Relaxed structures: Ca3Ir on amorphous HfO2

The learned potential PET-MAD made the oxide and the electrode by melting and quenching. DFT then relaxed the atoms toward forces of 0.1 eV/Å.

A periodic stack of oxide and electrode (Ca26Hf42Ir8O84), relaxed in r2SCAN:
160
Lattice="10.5 0 0 0 10.5 0 0 0 25.4711" pbc="T T T"
O 9.605 0.471 -0.002
Hf 2.802 2.157 0.183
O 1.365 6.18 0.234
O 8.44 3.535 0.328
O 4.321 8.735 0.335
Hf 5.768 7.205 0.468
Hf 6.439 3.049 0.628
Hf 5.258 10.482 0.623
O 1.448 8.791 0.931
O 6.849 9.067 0.945
O 3.893 6.457 0.977
O 9.425 5.762 1.067
O 9.445 8.556 1.318
O 4.628 1.921 1.367
Hf 10.339 3.917 1.441
O 2.087 0.806 1.564
Hf 0.055 10.342 1.622
O 1.963 3.398 1.825
Hf 0.334 7.107 1.889
Hf 3.567 4.793 2.084
O 5.519 4.309 2.192
O 6.803 6.788 2.211
O 10.248 2.027 2.268
O 6.979 2.246 2.447
Hf 7.849 8.591 2.73
O 5.153 10.297 2.658
O 8.726 10.47 2.724
O 0.558 5.244 2.941
O 1.799 7.646 3.205
Hf 2.982 9.415 3.175
Hf 1.855 1.932 3.398
Hf 5.198 1.657 3.471
Hf 6.908 5.006 3.517
O 0.955 10.397 3.547
Hf 8.615 1.824 3.617
O 8.71 3.998 3.588
O 3.601 3.074 3.729
O 9.328 7.486 3.666
O 3.527 5.642 3.827
O 4.269 8.201 4.131
O 3.361 0.695 4.21
O 6.805 1.345 4.747
O 0.641 2.844 4.681
O 7.263 8.913 4.702
Hf 0.143 4.726 4.847
O 5.856 4.009 4.902
O 6.928 6.434 4.889
Hf 2.592 7.208 5.114
O 9.331 0.815 5.222
Hf 0.489 9.765 5.446
Hf 3.865 4.268 5.473
Hf 8.696 7.39 5.646
O 1.881 5.196 5.697
Hf 5.472 7.95 5.741
O 0.702 7.753 5.873
O 9.203 5.499 6.043
Hf 7.616 0.036 6.051
O 4.538 6.092 6.213
O 9.213 9.176 6.515
O 5.609 9.956 6.516
O 1.572 0.346 6.591
O 3.814 2.528 6.651
O 3.534 8.449 6.652
Hf 3.633 0.274 6.894
Ca 6.797 5.181 6.908
O 7.093 7.568 7.131
Ca 0.932 1.471 8.495
Ca 2.399 7.929 8.587
Ca 5.992 9.124 8.743
Ca 9.288 9.137 8.804
Ca 4.211 2.961 8.935
Ir 3.443 0.093 9.441
Ca 7.541 1.977 9.565
Ir 1.181 9.824 10.379
Ir 5.414 0.696 10.854
Ca 7.842 6.186 11.138
Ir 7.422 9.767 11.269
Ca 1.002 4.869 11.393
Ir 9.591 8.639 11.466
Ca 9.912 1.089 11.943
Ca 4.67 8.678 11.937
Ca 2.817 1.452 12.091
Ir 10.155 6.797 13.017
Ca 1.365 8.921 13.258
Ca 4.02 4.553 13.37
Ca 6.362 1.332 13.54
Ca 7.824 8.36 13.929
Ir 1.478 3.058 14.073
Ca 9.313 4.309 14.143
Ir 1.514 5.671 14.313
Ca 10.123 1.189 15.494
Ca 3.541 7.514 15.552
Ca 2.971 1.029 15.995
Ca 10.358 7.167 16.104
Ca 6.42 5.158 16.29
Ca 1.998 4.332 16.723
Ca 6.386 9.565 17.186
Ca 8.725 3.254 18.271
O 2.902 1.289 18.404
O 6.915 4.814 18.43
Ca 9.804 9.627 18.487
O 10.171 7.321 18.554
Hf 8.291 6.543 18.896
O 7.51 8.421 18.886
Hf 1.302 2.254 19.136
O 1.801 4.19 19.204
O 5.472 10.302 19.168
O 9.939 1.792 19.625
O 9.557 5.004 19.653
O 4.565 3.139 19.939
Hf 4.135 1.034 19.974
Hf 0.73 6.313 20.058
Hf 6.201 4.319 20.229
Hf 6.752 9.378 20.492
O 8.911 9.975 20.512
O 2.837 6.274 20.57
O 7.766 3.234 20.702
O 7.207 6.085 20.69
O 3.051 9.951 20.888
O 2.279 2.133 20.958
Hf 2.985 4.223 21.013
O 1.082 8.129 21.047
O 6.801 0.763 21.313
Hf 8.793 1.415 21.271
O 5.225 8.147 21.342
Hf 9.109 4.838 21.705
O 0.868 4.909 21.685
Hf 3.093 8.01 21.671
O 4.921 4.969 21.764
Hf 9.874 8.811 21.951
O 4.436 1.26 22.069
O 7.788 8.426 22.085
O 0.194 0.408 22.304
O 9.608 2.954 22.486
Hf 6.51 6.992 22.541
Hf 2.653 0.528 22.671
O 7.437 5.185 22.973
O 2.899 3.983 23.064
O 8.309 0.769 23.301
Hf 6.075 1.066 23.288
O 2.356 6.73 23.343
O 2.768 9.151 23.408
O 9.825 5.516 23.612
Hf 4.778 4.633 23.822
Hf 1.272 5.101 23.796
Hf 10.172 1.665 23.943
O 4.981 6.717 23.922
O 9.737 8.712 23.867
O 5.935 3.006 23.961
O 6.197 9.685 23.954
O 1.629 1.323 24.219
O 4.087 0.904 24.55
O 7.462 7.346 24.604
Hf 8.139 9.534 24.725
Hf 8.285 5.463 24.898
O 0.609 3.43 25.047
Hf 2.668 7.767 25.132
O 6.795 1.113 25.418
O 6.285 5.104 25.406
O 3.728 3.976 25.461

A periodic stack of oxide and electrode (Ca26Hf42Ir8O84), relaxed in r2SCAN:
160
Lattice="10.5 0 0 0 10.5 0 0 0 25.8161" pbc="T T T"
O 2.386 4.417 0.065
O 4.138 9.284 0.072
Hf 0.383 3.764 0.157
O 4.937 3.788 0.246
O 7.244 5.606 0.285
O 9.116 0.003 0.403
O 8.949 7.558 0.383
O 6.764 9.016 0.376
Hf 0.839 0.176 0.553
Hf 3.914 5.536 0.775
Hf 7.338 3.622 0.917
O 2.554 7.153 0.878
Hf 0.43 7.154 1.096
O 5.017 1.186 1.297
Hf 3.356 2.62 1.312
Hf 7.141 7.306 1.349
O 9.385 3.507 1.803
O 1.402 3.052 1.923
O 5.126 7.021 1.94
O 2.067 9.77 2
Hf 3.725 8.68 2.054
Hf 8.725 1.258 2.207
O 0.16 0.697 2.401
O 3.735 4.444 2.441
O 7.001 2.538 2.623
O 0.206 5.748 2.594
O 10.273 8.279 2.636
O 6.913 5.076 2.881
O 7.388 0.042 3.128
Hf 5.573 1.213 3.327
O 3.623 2.027 3.271
O 7.717 7.588 3.263
O 4.729 9.837 3.28
Hf 0.214 3.712 3.472
Hf 0.839 9.669 3.724
O 3.083 7.993 3.841
O 9.108 2.367 4.06
Hf 5.962 6.424 4.114
Hf 9.582 6.899 4.132
Hf 3.604 3.783 4.409
Hf 7.537 3.759 4.458
O 5.569 2.972 4.707
O 1.755 4.747 4.654
O 9.418 4.9 4.714
O 9.641 10.213 4.667
O 4.216 5.691 4.793
Hf 7.612 9.485 4.945
O 0.708 7.816 4.966
O 2.285 10.328 4.977
O 5.878 0.33 5.265
O 0.77 2.425 5.286
Hf 2.417 6.679 5.292
O 5.942 8.169 5.257
Hf 4.159 9.421 5.32
O 6.867 5.407 5.516
O 8.613 7.806 5.698
Hf 9.393 1.419 6.002
O 7.7 2.66 6.233
O 3.473 2.851 6.283
Hf 2.076 1.293 6.455
O 3.428 7.95 6.483
Ca 0.431 4.411 6.613
Hf 5.377 1.885 6.685
O 8.128 10.384 6.691
O 3.938 0.305 6.877
O 0.378 0.403 7.114
Ca 7.002 6.925 7.243
Ca 10.124 8.729 7.256
Ca 7.922 3.653 8.409
Ca 3.362 7.176 8.571
Ca 3.157 3.661 8.866
Ca 7.492 10.435 8.977
Ir 5.727 2.361 9.117
Ca 3.95 0.154 9.303
Ca 0.474 1.169 9.39
Ca 0.279 6.252 9.901
Ir 8.271 7.755 9.861
Ir 5.44 4.784 10.01
Ir 5.935 7.206 10.014
Ir 9.935 9.31 10.593
Ir 1.799 8.84 10.672
Ir 4.151 8.511 11.097
Ca 7.654 5.383 11.738
Ca 5.454 2.498 12.034
Ca 3.727 6.004 12.11
Ca 6.734 9.01 12.328
Ca 9.372 0.993 12.688
Ca 0.003 7.872 12.966
Ca 2.915 10.136 13.159
Ca 1.612 3.461 14.094
Ca 8.733 4.226 15.425
Ca 6.598 1.043 15.602
Ca 8.213 8.126 15.832
Ca 1.173 6.525 16.401
Ca 0.485 0.529 16.606
Ir 0.707 3.688 16.859
Ca 3.513 3.135 17.458
O 0.933 6.817 18.704
Ca 8.9 2.424 18.802
O 0.897 10.425 18.776
Hf 1.171 4.785 19.077
O 3.189 4.875 19.079
Ca 7.033 9.418 19.254
O 3.372 1.933 19.393
Hf 0.159 8.527 19.459
O 8.693 7.864 19.59
O 0.561 2.738 19.964
O 5.785 3.848 20.135
O 5.14 10.194 20.116
Hf 1.744 1.086 20.225
Hf 4.641 5.589 20.187
O 4.451 7.571 20.174
O 7.38 1.093 20.354
Hf 5.153 1.671 20.439
O 8.822 3.861 20.51
O 1.903 9.302 20.892
O 9.924 10.081 21.112
Hf 3.883 9.147 21.229
O 6.605 6.118 21.327
O 0.02 7.52 21.252
O 1.286 4.821 21.377
Hf 8.497 7.24 21.513
O 3.507 0.845 21.686
Hf 7.215 4.04 21.651
O 7.463 8.946 21.745
Hf 10.359 3.38 21.887
Hf 8.259 0.291 21.965
O 4.01 5.526 22.055
O 1.084 1.685 22.197
O 5.948 2.438 22.23
O 8.802 5.3 22.572
Hf 0.495 8.95 22.631
O 8.699 2.305 22.723
O 4.423 8.391 23.038
Hf 2.195 5.122 23.096
Hf 5.529 6.642 23.156
O 1.776 7.1 23.403
Hf 2.588 1.355 23.533
O 3.305 3.316 23.5
O 9.496 7.725 23.504
O 6.357 4.71 23.559
O 2.159 9.826 23.6
O 0.654 3.979 23.744
O 9.686 10.281 23.657
Hf 5.243 3.075 24.027
O 7.258 0.055 24.054
O 4.55 1.075 24.141
O 7.169 7.315 24.059
Hf 8.66 5.806 24.541
O 4.194 6.4 24.705
Hf 2.903 8.191 24.667
Hf 8.662 1.625 24.795
Hf 8.459 9.006 24.791
O 8.771 3.776 25.106
O 6.674 2.197 25.24
O 0.125 1.861 25.321
Hf 5.644 0.163 25.507
O 10.459 5.731 25.56
O 0.929 8.784 25.589
O 2.473 1.32 25.759

A periodic stack of oxide and electrode (Ca26Hf42Ir8O84), relaxed in r2SCAN:
160
Lattice="10.5 0 0 0 10.5 0 0 0 24.7459" pbc="T T T"
Hf 8.445 4.523 0.015
Hf 5.797 1.667 0.083
Hf 8.373 9.371 0.235
O 1.997 0.132 0.527
Hf 5.771 6.663 0.506
O 9.799 7.949 0.697
O 4.514 0.205 0.877
O 10.223 5.005 1.032
O 2.108 5.44 1.044
O 7.234 0.535 1.067
O 1.83 7.985 1.188
O 6.873 8.397 1.222
O 7.305 5.582 1.343
O 0.315 2.164 1.442
O 2.949 3.013 1.505
O 4.323 8.144 1.566
O 5.589 2.747 1.732
O 8.307 3.279 1.671
O 9.608 10.251 1.708
O 4.586 5.666 1.857
Hf 2.784 0.889 2.307
Hf 0.979 3.902 2.267
Hf 8.654 1.466 2.447
Hf 3.006 6.82 2.453
Hf 0.134 8.645 2.541
Hf 5.907 9.71 2.519
Hf 4.569 3.897 2.9
O 1.494 10.011 3.143
Hf 7.956 4.752 3.211
O 1.101 6.964 3.429
O 4.158 10.435 3.451
O 7.344 0.296 3.576
O 2.578 4.731 3.594
O 10.032 3.992 3.651
O 8.696 6.475 3.745
O 1.981 2.062 3.779
O 5.999 5.064 3.939
O 5.885 8.555 4.124
O 9.753 1.286 4.164
O 9.652 8.954 4.299
O 3.554 7.184 4.428
O 4.507 2.828 4.579
Hf 0.99 0.305 5.061
Hf 1.772 6.191 5.193
Hf 4.364 9.238 5.284
Hf 9.695 3.071 5.431
Hf 8.475 10.472 5.355
Hf 2.597 3.18 5.49
Hf 8.887 7.197 5.529
Hf 5.258 6.03 5.641
O 0.905 4.454 5.827
O 2.497 9.867 6.012
O 0.964 2.009 6.123
Hf 5.904 2.283 6.106
O 5.352 0.234 6.226
O 7.93 1.76 6.217
O 3.338 5.197 6.209
O 7.088 6.608 6.297
O 0.337 7.095 6.301
O 8.415 8.949 6.629
O 5.747 4.302 6.689
O 4.688 7.802 6.755
O 3.654 2.406 6.965
Ca 7.495 4.963 7.935
Ca 6.662 8.378 7.908
Ca 10.402 8.858 7.936
Ca 3.675 0.462 8.014
Ca 0.367 5.3 8.017
Ca 4.105 3.998 8.419
Ca 3.606 7.404 9.126
Ca 6.755 1.453 9.826
Ir 8.694 6.896 9.8
Ir 0.575 7.23 10.207
Ir 1.998 5.228 10.42
Ir 5.482 9.301 10.496
Ir 6.393 7.025 10.577
Ir 4.194 0.827 10.992
Ca 1.843 2.542 10.956
Ca 1.725 9.718 11.188
Ca 9.266 4.6 11.259
Ca 8.401 9.001 11.642
Ca 4.548 4.907 11.713
Ca 1.402 6.47 12.94
Ca 4.444 8.697 13.109
Ir 3.07 0.933 13.294
Ca 5.905 1.63 13.417
Ca 6.843 6.168 13.767
Ca 2.627 3.557 14.337
Ca 0.396 0.629 14.366
Ir 3.961 6.129 14.595
Ca 1.847 7.677 16.077
Ca 3.601 0.55 16.159
Ca 5.176 7.696 16.536
Ca 8.893 8.535 16.595
Ca 8.12 4.334 16.839
Ca 4.702 4.406 17.098
O 0.232 7.773 17.709
Ca 0.991 4.205 17.78
O 2.913 9.221 17.762
O 4.391 1.064 18.413
O 9.444 3.282 18.368
Hf 0.936 9.735 18.39
O 4.791 6.261 18.55
O 5.878 8.672 18.502
O 7.381 0.732 18.576
O 6.519 3.683 18.606
O 9.417 9.892 18.595
O 0.976 1.273 18.726
O 8.504 5.756 18.733
O 3.12 4.029 18.762
Hf 6.731 6.741 19.212
Hf 9.273 1.412 19.296
Hf 2.823 2.116 19.321
Hf 4.255 9.561 19.305
O 1.381 5.85 19.47
Hf 10.16 6.954 19.487
Hf 6.12 1.917 19.619
Hf 7.603 9.444 19.665
Hf 3.362 5.883 19.875
Hf 8.238 4.01 19.976
O 0.893 8.607 20.146
O 2.774 0.158 20.417
O 3.534 8.029 20.548
O 5.749 10.359 20.576
O 4.294 2.235 20.774
O 9.012 7.948 20.789
O 8.455 0.351 21.003
O 9.553 2.63 21.028
O 1.794 2.848 21.044
O 6.998 5.461 20.99
O 6.535 7.955 20.986
O 9.737 5.276 21.05
O 6.808 2.887 21.363
O 4.222 5.055 21.396
Hf 2.047 9.112 21.681
Hf 0.405 3.903 22.081
Hf 3.056 1.535 22.246
Hf 8.191 6.786 22.177
Hf 5.843 9.27 22.438
Hf 8.24 1.7 22.502
Hf 5.747 4.386 22.473
O 1.31 0.312 22.603
O 3.816 10.082 22.823
O 6.561 0.506 23.2
O 1.578 5.146 23.28
O 7.67 8.464 23.275
O 1.889 8.031 23.396
O 4.393 2.635 23.508
O 9.711 3.027 23.53
O 1.826 2.607 23.608
O 6.951 5.726 23.561
O 9.511 6.02 23.552
O 9.242 0.423 23.827
O 4.961 8.048 23.829
O 7.101 3.073 23.907
O 4.627 5.178 24.09
Hf 0.516 1.215 24.381
Hf 3 4.125 24.432
Hf 0.703 6.57 24.629
Hf 3.304 9.05 24.719
